Relaxed surfaces of AsAgLi2Te2Ba2 (P63mc)

Miller indices refer to the conventional cell with roughly a = 4.7 Å, c = 24.9 Å. A slab's termination, or an adsorbate's site, needn't be the most stable one. Unless it was free, the lattice is the bulk crystal's, which may come from another functional.

A (0001) slab (2 Ag, 2 As, 4 Ba, 4 Li and 4 Te atoms), relaxed in r2SCAN+rVV10 with the first 9 atoms held:
16
Lattice="4.6594 0 0 -2.3297 4.0352 0 0 0 39.0677" pbc="T T F"
Te 2.33 1.345 13.252
Ba 0 0 15.397
As 0 2.69 17.587
Ag 2.33 1.345 17.835
Li 0 0 18.732
Li 0 2.69 20.336
Te 0 0 21.396
Ba 2.33 1.345 23.542
Te 0 2.69 25.688
Li 2.33 1.345 8.206
Te 0 0 8.902
Ba 0 2.69 11.105
Ba 0 0 27.831
As 2.33 1.345 30.049
Ag 0 2.69 30.259
Li 0 0 31.175

A (21-30) slab (14 Ag, 14 As, 28 Ba, 28 Li and 28 Te atoms), relaxed in r2SCAN+rVV10 with the first 54 atoms held:
112
Lattice="12.3277 0 0 0 24.8719 0 0 0 28.5097" pbc="T T F"
Li 11.447 1.134 11.967
Te 11.447 3.798 11.967
Ba 11.447 10.235 11.967
Li 11.447 13.57 11.967
Te 11.447 16.234 11.967
Ba 11.447 22.671 11.967
Li 1.761 2.738 12.475
Te 1.761 8.09 12.475
Ag 1.761 12.673 12.475
Ba 1.761 18.38 12.475
As 1.761 24.861 12.475
Ag 4.403 0.237 12.984
Ba 4.403 5.944 12.984
As 4.403 12.425 12.984
Li 4.403 15.174 12.984
Te 4.403 20.526 12.984
Li 7.044 1.134 13.492
Te 7.044 3.798 13.492
Ba 7.044 10.235 13.492
Li 7.044 13.57 13.492
Te 7.044 16.234 13.492
Ba 7.044 22.671 13.492
Li 9.686 2.738 14.001
Te 9.686 8.09 14.001
Ag 9.686 12.673 14.001
Ba 9.686 18.38 14.001
As 9.686 24.861 14.001
Ag 0 0.237 14.509
Ba 0 5.944 14.509
As 0 12.425 14.509
Li 0 15.174 14.509
Te 0 20.526 14.509
Li 2.642 1.134 15.017
Te 2.642 3.798 15.017
Ba 2.642 10.235 15.017
Li 2.642 13.57 15.017
Te 2.642 16.234 15.017
Ba 2.642 22.671 15.017
Li 5.283 2.738 15.526
Te 5.283 8.09 15.526
Ag 5.283 12.673 15.526
Ba 5.283 18.38 15.526
As 5.283 24.861 15.526
Ag 7.925 0.237 16.034
Ba 7.925 5.944 16.034
As 7.925 12.425 16.034
Li 7.925 15.174 16.034
Te 7.925 20.526 16.034
Li 10.567 1.134 16.543
Te 10.567 3.798 16.543
Ba 10.567 10.235 16.543
Li 10.567 13.57 16.543
Te 10.567 16.234 16.543
Ba 10.567 22.671 16.543
As 5.477 12.446 8.571
Ag 2.965 12.932 8.552
Li 5.42 15.097 8.691
Te 8.035 16.317 8.866
Ba 7.918 10.198 8.964
Li 7.739 13.707 9.147
Te 10.614 8.092 9.328
Ba 10.641 18.462 9.428
Ag 10.707 12.709 9.744
Te 0.909 20.614 9.886
Ba 0.828 5.914 9.961
As 0.902 12.417 10.003
Te 3.476 3.886 10.427
Ba 3.534 10.29 10.423
Li 1.12 14.99 10.354
Te 3.519 16.282 10.39
Ba 3.482 22.699 10.573
Li 3.518 1.284 10.707
Te 6.123 8.114 10.848
Li 3.833 13.679 10.774
Ba 6.198 18.291 10.893
As 5.992 0.012 10.966
Ag 6.2 12.554 11.062
Li 5.837 2.626 11.232
Te 8.796 20.506 11.35
Ba 8.795 6.058 11.351
Li 8.799 15.262 11.405
As 8.796 12.424 11.452
Ag 8.439 0.209 11.695
Ag 1.247 12.645 16.815
Li 0.887 2.826 17.104
As 0.89 24.86 17.058
Te 0.89 8.07 17.16
Ba 0.892 18.494 17.158
Li 3.849 15.062 17.277
Ag 3.486 0.118 17.448
As 3.694 12.448 17.543
Ba 3.489 5.855 17.617
Li 5.853 1.243 17.736
Te 3.563 20.55 17.662
Li 6.168 13.72 17.803
Ba 6.204 10.263 17.937
Te 6.167 3.846 18.119
Te 6.21 16.321 18.082
Ba 6.152 22.726 18.086
Li 8.566 2.554 18.156
Ba 8.858 18.35 18.549
As 8.784 24.853 18.507
Te 8.777 8.178 18.624
Ag 11.307 0.273 18.766
Ba 11.372 6.026 19.081
Te 11.4 20.528 19.181
Li 1.947 1.271 19.362
Ba 1.768 22.634 19.546
Te 1.651 3.881 19.644
Li 4.266 2.661 19.818
As 4.209 0.01 19.939
Ag 6.721 0.496 19.958

A (11-20) slab (10 Ag, 10 As, 20 Ba, 20 Li and 20 Te atoms), relaxed in r2SCAN+rVV10:
80
Lattice="8.0704 0 0 0 24.8719 0 0 0 25.1189" pbc="T T F"
Te 6.711 8.092 7.654
Te 1.36 20.528 7.654
Te 3.907 3.819 7.838
Ba 1.241 5.896 7.775
Te 4.164 16.255 7.838
Ba 6.829 18.332 7.775
Ba 4.09 10.273 7.924
Ba 3.98 22.708 7.924
As 6.496 0.018 8.033
As 1.575 12.454 8.033
Li 4.093 1.239 8.233
Li 6.414 2.6 8.23
Li 3.978 13.675 8.233
Li 1.657 15.036 8.23
Ag 0.922 0.416 8.419
Ag 7.149 12.852 8.419
Ba 5.376 5.977 10.043
Ba 2.694 18.413 10.043
Te 2.661 8.032 10.058
Ba 8.049 10.13 10.082
Te 5.41 20.468 10.058
Ba 0.021 22.566 10.082
Li 2.673 2.819 10.206
Te 8.065 3.836 10.182
Li 5.398 15.255 10.206
Te 0.005 16.272 10.182
Ag 5.333 0.106 10.35
As 5.379 12.374 10.258
Ag 2.738 12.542 10.35
As 2.691 24.81 10.258
Li 7.78 1.171 10.526
Li 0.29 13.607 10.526
Ag 1.302 0.083 12.559
Li 3.965 1.165 12.559
Li 6.6 2.853 12.559
Te 4.023 3.866 12.559
Ba 1.341 5.972 12.559
Te 6.704 8.058 12.559
Ba 4.007 10.143 12.559
As 1.371 12.391 12.559
Ag 6.768 12.519 12.559
Li 4.105 13.601 12.559
Li 1.471 15.289 12.559
Te 4.048 16.302 12.559
Ba 6.73 18.408 12.559
Te 1.367 20.494 12.559
Ba 4.064 22.579 12.559
As 6.699 24.827 12.559
Li 7.78 1.171 14.593
Li 0.29 13.607 14.593
Ag 5.333 0.106 14.769
Ag 2.738 12.542 14.769
Li 2.673 2.819 14.913
Te 8.065 3.836 14.937
As 5.379 12.374 14.861
Li 5.398 15.255 14.913
Te 0.005 16.272 14.937
As 2.691 24.81 14.861
Ba 8.049 10.13 15.037
Ba 0.021 22.566 15.037
Ba 5.376 5.977 15.075
Te 2.661 8.032 15.061
Ba 2.694 18.413 15.075
Te 5.41 20.468 15.061
Ag 0.922 0.416 16.7
Ag 7.149 12.852 16.7
Li 4.093 1.239 16.886
Li 6.414 2.6 16.889
Li 3.978 13.675 16.886
Li 1.657 15.036 16.889
As 6.496 0.018 17.086
As 1.575 12.454 17.086
Ba 4.09 10.273 17.195
Ba 3.98 22.708 17.195
Te 3.907 3.819 17.281
Ba 1.241 5.896 17.344
Te 4.164 16.255 17.281
Ba 6.829 18.332 17.344
Te 6.711 8.092 17.465
Te 1.36 20.528 17.465

A (10-14) slab (8 Ag, 8 As, 16 Ba, 16 Li and 16 Te atoms), relaxed in r2SCAN+rVV10 with the first 32 atoms held:
64
Lattice="4.6594 0 0 0 29.6502 0 0 0 30.7899" pbc="T T F"
Te 2.33 0.989 12.735
Te 2.33 15.814 12.735
Ba 0 3.522 12.775
Te 2.33 6.054 12.815
Ba 0 8.586 12.854
As 2.33 11.155 12.919
Ba 0 23.411 12.854
Ag 2.33 26.188 13.053
Li 0 29.018 13.286
Te 0 20.147 13.943
Li 2.33 13.461 14.415
Li 0 11.383 14.67
Li 0 26.208 14.67
Ba 0 16.882 15.032
As 2.33 24.516 15.175
Ag 2.33 9.898 15.31
Te 0 13.618 16.12
Te 0 28.443 16.12
Ba 2.33 1.325 16.16
Te 0 3.857 16.2
Ba 2.33 6.389 16.239
Ba 2.33 21.214 16.239
As 0 8.958 16.303
Ag 0 23.991 16.438
Li 2.33 26.821 16.671
Te 2.33 17.95 17.328
Li 0 11.264 17.8
Li 2.33 9.186 18.055
Li 2.33 24.011 18.055
Ba 2.33 14.686 18.417
As 0 22.319 18.56
Ag 0 7.701 18.695
Li 0 0.634 8.112
As 2.33 28.86 8.691
Ag 2.33 14.153 9.181
Te 0 3.226 9.297
Te 0 8.311 9.309
Ba 2.33 5.75 9.359
Ba 2.33 10.747 9.408
As 0 13.268 9.595
Ba 2.33 25.735 9.592
Ag 0 28.302 9.797
Li 2.33 1.591 9.891
Te 2.33 22.407 10.514
Li 0 15.143 11.327
Li 2.33 28.497 11.284
Li 2.33 13.364 11.588
Ba 2.33 19.379 11.663
Ag 0 12.01 11.939
As 0 26.619 11.89
Te 2.33 11.466 19.456
Ag 2.33 21.928 19.545
Ba 0 4.187 19.586
As 2.33 6.724 19.624
Ba 0 18.791 19.626
Te 2.33 26.167 19.608
Ba 0 28.738 19.575
Te 2.33 1.571 19.674
Li 0 24.722 19.789
Te 0 15.706 20.721
Li 0 7.353 21.29
Li 2.33 9.129 21.445
Ba 0 12.335 21.724
Te 0 9.349 22.899
